Relaxed structures from a DFT study of BH2 adsorbed on Mo(110) precovered with 6.2 Br per nm²

They can include metastable forms and reference structures, such as a clean host or a free molecule. Learned potentials proposed many of the starting structures, and made any amorphous part.

A slab (BBr7H2Mo64), relaxed in rev-vdW-DF2 with the first 32 atoms held:
74
Lattice="10.9074 0 0 -3.6358 10.2836 0 0 0 22.5" pbc="T T F"
Mo 0 0 6
Mo 2.727 0 6
Mo 5.454 0 6
Mo 8.181 0 6
Mo -0.909 2.571 6
Mo 1.818 2.571 6
Mo 4.545 2.571 6
Mo 7.272 2.571 6
Mo -1.818 5.142 6
Mo 0.909 5.142 6
Mo 3.636 5.142 6
Mo 6.363 5.142 6
Mo -2.727 7.713 6
Mo 0 7.713 6
Mo 2.727 7.713 6
Mo 5.454 7.713 6
Mo 0.909 1.285 8.226
Mo 3.636 1.285 8.226
Mo 6.363 1.285 8.226
Mo 9.089 1.285 8.226
Mo 0 3.856 8.226
Mo 2.727 3.856 8.226
Mo 5.454 3.856 8.226
Mo 8.181 3.856 8.226
Mo -0.909 6.427 8.226
Mo 1.818 6.427 8.226
Mo 4.545 6.427 8.226
Mo 7.272 6.427 8.226
Mo -1.818 8.998 8.226
Mo 0.909 8.998 8.226
Mo 3.636 8.998 8.226
Mo 6.363 8.998 8.226
Mo 5.438 0.01 10.448
Mo 1.803 2.573 10.44
Mo 3.657 5.127 10.435
Mo 9.075 5.154 10.448
Mo 5.447 7.726 10.439
Mo 8.175 0.003 10.478
Mo 4.549 2.559 10.459
Mo 7.28 2.565 10.471
Mo 9.994 2.575 10.478
Mo 6.376 5.142 10.459
Mo 0.899 5.151 10.479
Mo -2.724 7.711 10.476
Mo 0.013 7.704 10.458
Mo 2.715 7.72 10.479
Mo -3.615 10.269 10.451
Mo -0.906 10.282 10.476
Mo -1.779 8.971 12.542
Mo 9.152 1.242 12.553
Mo 3.615 1.308 12.56
Mo -0.066 3.898 12.575
Mo 5.454 3.857 12.626
Mo 1.891 6.376 12.559
Mo 7.244 6.439 12.56
Mo 3.575 9.046 12.575
Mo 0.923 1.316 12.733
Mo 2.717 3.817 12.673
Mo 4.579 6.451 12.673
Mo 6.339 8.975 12.734
Mo 6.351 1.277 12.756
Mo 8.185 3.87 12.756
Mo -0.904 6.41 12.75
Mo 0.927 9 12.75
B 4.238 4.717 14.24
H 5.29 3.974 14.482
Br 4.67 0.55 14.811
Br 8.06 2.013 14.775
Br 1.147 3.139 14.769
Br 8.31 5.697 14.811
Br 0.764 7.173 14.773
Br 4.694 8.157 14.769
Br -2.897 9.761 14.754
H 3.797 5.03 15.315

A slab (BBr7H2Mo64), relaxed in rev-vdW-DF2 with the first 32 atoms held:
74
Lattice="10.9074 0 0 -3.6358 10.2836 0 0 0 22.5" pbc="T T F"
Mo 0 0 6
Mo 2.727 0 6
Mo 5.454 0 6
Mo 8.181 0 6
Mo -0.909 2.571 6
Mo 1.818 2.571 6
Mo 4.545 2.571 6
Mo 7.272 2.571 6
Mo -1.818 5.142 6
Mo 0.909 5.142 6
Mo 3.636 5.142 6
Mo 6.363 5.142 6
Mo -2.727 7.713 6
Mo 0 7.713 6
Mo 2.727 7.713 6
Mo 5.454 7.713 6
Mo 0.909 1.285 8.226
Mo 3.636 1.285 8.226
Mo 6.363 1.285 8.226
Mo 9.089 1.285 8.226
Mo 0 3.856 8.226
Mo 2.727 3.856 8.226
Mo 5.454 3.856 8.226
Mo 8.181 3.856 8.226
Mo -0.909 6.427 8.226
Mo 1.818 6.427 8.226
Mo 4.545 6.427 8.226
Mo 7.272 6.427 8.226
Mo -1.818 8.998 8.226
Mo 0.909 8.998 8.226
Mo 3.636 8.998 8.226
Mo 6.363 8.998 8.226
Mo -0.893 2.56 10.442
Mo 4.527 2.581 10.426
Mo 6.382 5.154 10.422
Mo 2.745 7.701 10.445
Mo 8.163 7.727 10.449
Mo -0.916 10.262 10.424
Mo 5.46 0.003 10.494
Mo 8.161 0.017 10.47
Mo 10.899 0.003 10.464
Mo 1.814 2.574 10.478
Mo 7.279 2.564 10.492
Mo -1.812 5.14 10.483
Mo 0.902 5.145 10.468
Mo 3.632 5.145 10.478
Mo 0.006 7.703 10.48
Mo 5.451 7.721 10.465
Mo 0.917 1.261 12.545
Mo 6.325 9.024 12.537
Mo 6.243 1.373 12.63
Mo 8.261 3.814 12.578
Mo 2.779 3.853 12.611
Mo 4.562 6.428 12.557
Mo -0.963 6.464 12.556
Mo 0.975 8.938 12.561
Mo 3.602 1.21 12.692
Mo 9.069 1.301 12.749
Mo 0.006 3.841 12.743
Mo 5.489 3.935 12.671
Mo 7.251 6.416 12.723
Mo -1.819 9.009 12.718
Mo 3.611 9.008 12.746
Mo 1.841 6.398 12.756
H 3.061 2.467 14.093
B 4.406 2.708 14.152
Br 7.441 0.521 14.785
Br -0.123 2.021 14.809
Br 7.081 4.62 14.76
Br 0.135 5.685 14.775
Br 3.501 7.15 14.812
Br 7.429 8.245 14.756
Br -0.149 9.734 14.77
H 4.66 2.725 15.329

A slab (BBr7H2Mo64), relaxed in rev-vdW-DF2 with the first 32 atoms held:
74
Lattice="10.9074 0 0 -3.6358 10.2836 0 0 0 22.5" pbc="T T F"
Mo 0 0 6
Mo 2.727 0 6
Mo 5.454 0 6
Mo 8.181 0 6
Mo -0.909 2.571 6
Mo 1.818 2.571 6
Mo 4.545 2.571 6
Mo 7.272 2.571 6
Mo -1.818 5.142 6
Mo 0.909 5.142 6
Mo 3.636 5.142 6
Mo 6.363 5.142 6
Mo -2.727 7.713 6
Mo 0 7.713 6
Mo 2.727 7.713 6
Mo 5.454 7.713 6
Mo 0.909 1.285 8.226
Mo 3.636 1.285 8.226
Mo 6.363 1.285 8.226
Mo 9.089 1.285 8.226
Mo 0 3.856 8.226
Mo 2.727 3.856 8.226
Mo 5.454 3.856 8.226
Mo 8.181 3.856 8.226
Mo -0.909 6.427 8.226
Mo 1.818 6.427 8.226
Mo 4.545 6.427 8.226
Mo 7.272 6.427 8.226
Mo -1.818 8.998 8.226
Mo 0.909 8.998 8.226
Mo 3.636 8.998 8.226
Mo 6.363 8.998 8.226
Mo 7.279 2.569 10.448
Mo -1.819 5.155 10.447
Mo -2.724 7.716 10.417
Mo 2.739 0.036 10.453
Mo 5.446 0.001 10.456
Mo 8.188 0.014 10.484
Mo 10.001 2.543 10.472
Mo 1.825 2.571 10.453
Mo 4.544 2.551 10.47
Mo 0.901 5.137 10.454
Mo 6.35 5.141 10.456
Mo 3.634 5.169 10.465
Mo 0.007 7.69 10.455
Mo 2.739 7.708 10.459
Mo 5.457 7.692 10.475
Mo 7.264 10.277 10.479
Mo 2.733 3.826 12.575
Mo 8.214 3.818 12.567
Mo -0.02 3.907 12.588
Mo 5.431 3.893 12.563
Mo -0.985 6.452 12.648
Mo -1.776 8.95 12.587
Mo 0.893 9.018 12.575
Mo 3.675 8.952 12.569
Mo 0.896 1.297 12.706
Mo 3.62 1.287 12.703
Mo 6.347 1.281 12.702
Mo 9.075 1.277 12.7
Mo 1.786 6.416 12.715
Mo 4.526 6.42 12.71
Mo 7.257 6.407 12.661
Mo 6.425 8.97 12.661
B -2.595 7.737 14.21
H -1.855 8.781 14.445
Br 4.928 0.206 14.771
Br 10.349 0.274 14.783
Br 2.311 2.424 14.777
Br 7.744 2.386 14.757
Br 5.895 5.373 14.755
Br 0.206 5.482 14.77
Br 3.208 7.509 14.772
H 8.012 7.36 15.314

A slab (BBr7H2Mo64), relaxed in rev-vdW-DF2 with the first 32 atoms held:
74
Lattice="10.9074 0 0 -3.6358 10.2836 0 0 0 22.5" pbc="T T F"
Mo 0 0 6
Mo 2.727 0 6
Mo 5.454 0 6
Mo 8.181 0 6
Mo -0.909 2.571 6
Mo 1.818 2.571 6
Mo 4.545 2.571 6
Mo 7.272 2.571 6
Mo -1.818 5.142 6
Mo 0.909 5.142 6
Mo 3.636 5.142 6
Mo 6.363 5.142 6
Mo -2.727 7.713 6
Mo 0 7.713 6
Mo 2.727 7.713 6
Mo 5.454 7.713 6
Mo 0.909 1.285 8.226
Mo 3.636 1.285 8.226
Mo 6.363 1.285 8.226
Mo 9.089 1.285 8.226
Mo 0 3.856 8.226
Mo 2.727 3.856 8.226
Mo 5.454 3.856 8.226
Mo 8.181 3.856 8.226
Mo -0.909 6.427 8.226
Mo 1.818 6.427 8.226
Mo 4.545 6.427 8.226
Mo 7.272 6.427 8.226
Mo -1.818 8.998 8.226
Mo 0.909 8.998 8.226
Mo 3.636 8.998 8.226
Mo 6.363 8.998 8.226
Mo 8.169 0.013 10.44
Mo 4.561 2.565 10.443
Mo 9.991 2.579 10.395
Mo 6.378 5.138 10.409
Mo 9.079 5.133 10.448
Mo 0.005 7.718 10.439
Mo 5.47 0.028 10.464
Mo 7.255 2.544 10.451
Mo 1.811 2.57 10.477
Mo 0.891 5.143 10.492
Mo 3.622 5.158 10.479
Mo 2.72 7.715 10.485
Mo 5.458 7.698 10.479
Mo 8.186 7.693 10.505
Mo -3.617 10.276 10.474
Mo -0.906 10.277 10.483
Mo 8.211 3.85 12.496
Mo 6.329 9.028 12.545
Mo 9.109 1.256 12.607
Mo 0.787 1.354 12.577
Mo 2.759 3.84 12.563
Mo 5.408 3.865 12.602
Mo 4.654 6.331 12.587
Mo 0.89 8.978 12.611
Mo 3.648 1.278 12.676
Mo 6.349 1.26 12.7
Mo 0.017 3.859 12.684
Mo -0.899 6.451 12.655
Mo 3.622 9.005 12.67
Mo 1.739 6.448 12.819
Mo 7.274 6.429 12.751
Mo -1.772 8.946 12.814
B 0.055 7.794 14.261
H 0.799 8.849 14.468
Br 2.028 0.65 14.727
Br 8.818 5.121 14.699
Br 3.55 7.262 14.725
Br 7.898 0.513 14.801
Br 5.123 2.471 14.798
Br 1.529 4.439 14.802
Br 7.257 8.165 14.807
H -0.211 7.426 15.379

A slab (BBr7H2Mo64), relaxed in rev-vdW-DF2 with the first 32 atoms held:
74
Lattice="10.9074 0 0 -3.6358 10.2836 0 0 0 22.5" pbc="T T F"
Mo 0 0 6
Mo 2.727 0 6
Mo 5.454 0 6
Mo 8.181 0 6
Mo -0.909 2.571 6
Mo 1.818 2.571 6
Mo 4.545 2.571 6
Mo 7.272 2.571 6
Mo -1.818 5.142 6
Mo 0.909 5.142 6
Mo 3.636 5.142 6
Mo 6.363 5.142 6
Mo -2.727 7.713 6
Mo 0 7.713 6
Mo 2.727 7.713 6
Mo 5.454 7.713 6
Mo 0.909 1.285 8.226
Mo 3.636 1.285 8.226
Mo 6.363 1.285 8.226
Mo 9.089 1.285 8.226
Mo 0 3.856 8.226
Mo 2.727 3.856 8.226
Mo 5.454 3.856 8.226
Mo 8.181 3.856 8.226
Mo -0.909 6.427 8.226
Mo 1.818 6.427 8.226
Mo 4.545 6.427 8.226
Mo 7.272 6.427 8.226
Mo -1.818 8.998 8.226
Mo 0.909 8.998 8.226
Mo 3.636 8.998 8.226
Mo 6.363 8.998 8.226
Mo 4.552 2.566 10.446
Mo 9.97 2.58 10.444
Mo -1.816 5.138 10.446
Mo 6.352 5.15 10.446
Mo -2.716 7.714 10.412
Mo 4.559 10.281 10.444
Mo 2.716 -0.001 10.463
Mo 5.446 0.016 10.452
Mo 10.888 0.005 10.475
Mo 1.817 2.574 10.476
Mo 7.275 2.561 10.479
Mo 0.902 5.139 10.475
Mo 3.625 5.157 10.509
Mo 0.01 7.705 10.458
Mo 2.739 7.714 10.489
Mo 5.447 7.701 10.481
Mo 8.183 3.886 12.528
Mo 6.431 1.195 12.579
Mo 0.854 1.347 12.551
Mo 2.772 3.811 12.593
Mo 7.264 6.447 12.62
Mo -0.979 6.459 12.612
Mo 0.897 9.023 12.597
Mo 3.573 9.014 12.614
Mo 6.451 8.953 12.59
Mo 3.621 1.289 12.733
Mo -0.005 3.875 12.704
Mo 5.405 3.864 12.7
Mo 4.576 6.396 12.689
Mo -1.806 9.039 12.665
Mo 9.082 1.274 12.783
Mo 1.768 6.42 12.777
B -0.04 7.721 14.073
H -0.756 6.869 14.649
Br 1.967 0.508 14.748
H 0.529 8.609 14.715
Br 5.298 2.01 14.756
Br 9.167 3.142 14.803
Br 1.586 4.494 14.787
Br 6.132 5.512 14.789
Br 3.32 7.483 14.761
Br 5.795 9.945 14.896

A slab (Br7Mo64), relaxed in rev-vdW-DF2 with the first 32 atoms held:
71
Lattice="10.9074 0 0 -3.6358 10.2836 0 0 0 22.5" pbc="T T F"
Mo 0 0 6
Mo 2.727 0 6
Mo 5.454 0 6
Mo 8.181 0 6
Mo -0.909 2.571 6
Mo 1.818 2.571 6
Mo 4.545 2.571 6
Mo 7.272 2.571 6
Mo -1.818 5.142 6
Mo 0.909 5.142 6
Mo 3.636 5.142 6
Mo 6.363 5.142 6
Mo -2.727 7.713 6
Mo 0 7.713 6
Mo 2.727 7.713 6
Mo 5.454 7.713 6
Mo 0.909 1.285 8.226
Mo 3.636 1.285 8.226
Mo 6.363 1.285 8.226
Mo 9.089 1.285 8.226
Mo 0 3.856 8.226
Mo 2.727 3.856 8.226
Mo 5.454 3.856 8.226
Mo 8.181 3.856 8.226
Mo -0.909 6.427 8.226
Mo 1.818 6.427 8.226
Mo 4.545 6.427 8.226
Mo 7.272 6.427 8.226
Mo -1.818 8.998 8.226
Mo 0.909 8.998 8.226
Mo 3.636 8.998 8.226
Mo 6.363 8.998 8.226
Mo 1.814 2.582 10.449
Mo 3.649 5.132 10.409
Mo 5.442 7.713 10.449
Mo 2.729 0.003 10.475
Mo 5.438 0.01 10.452
Mo 8.179 0.002 10.481
Mo 4.561 2.572 10.472
Mo 7.286 2.561 10.47
Mo 9.997 2.571 10.481
Mo 0.899 5.149 10.48
Mo 6.367 5.127 10.472
Mo 9.075 5.154 10.453
Mo 0.012 7.704 10.454
Mo 2.717 7.72 10.479
Mo 8.179 7.71 10.475
Mo -3.621 10.273 10.451
Mo 1.907 6.365 12.54
Mo -1.775 8.968 12.546
Mo 9.148 1.244 12.57
Mo 3.611 1.323 12.563
Mo -0.064 3.884 12.57
Mo 5.384 3.906 12.561
Mo 7.229 6.438 12.563
Mo 3.589 9.049 12.57
Mo 0.914 1.296 12.738
Mo 6.369 1.28 12.742
Mo 2.736 3.818 12.658
Mo 8.188 3.852 12.742
Mo -0.912 6.421 12.737
Mo 4.584 6.433 12.658
Mo 0.914 9.004 12.737
Mo 6.354 8.99 12.739
Br 4.674 0.548 14.801
Br 8.038 2.029 14.783
Br 1.208 3.178 14.773
Br 8.314 5.695 14.801
Br 0.784 7.159 14.753
Br 4.678 8.086 14.773
Br -2.896 9.761 14.767
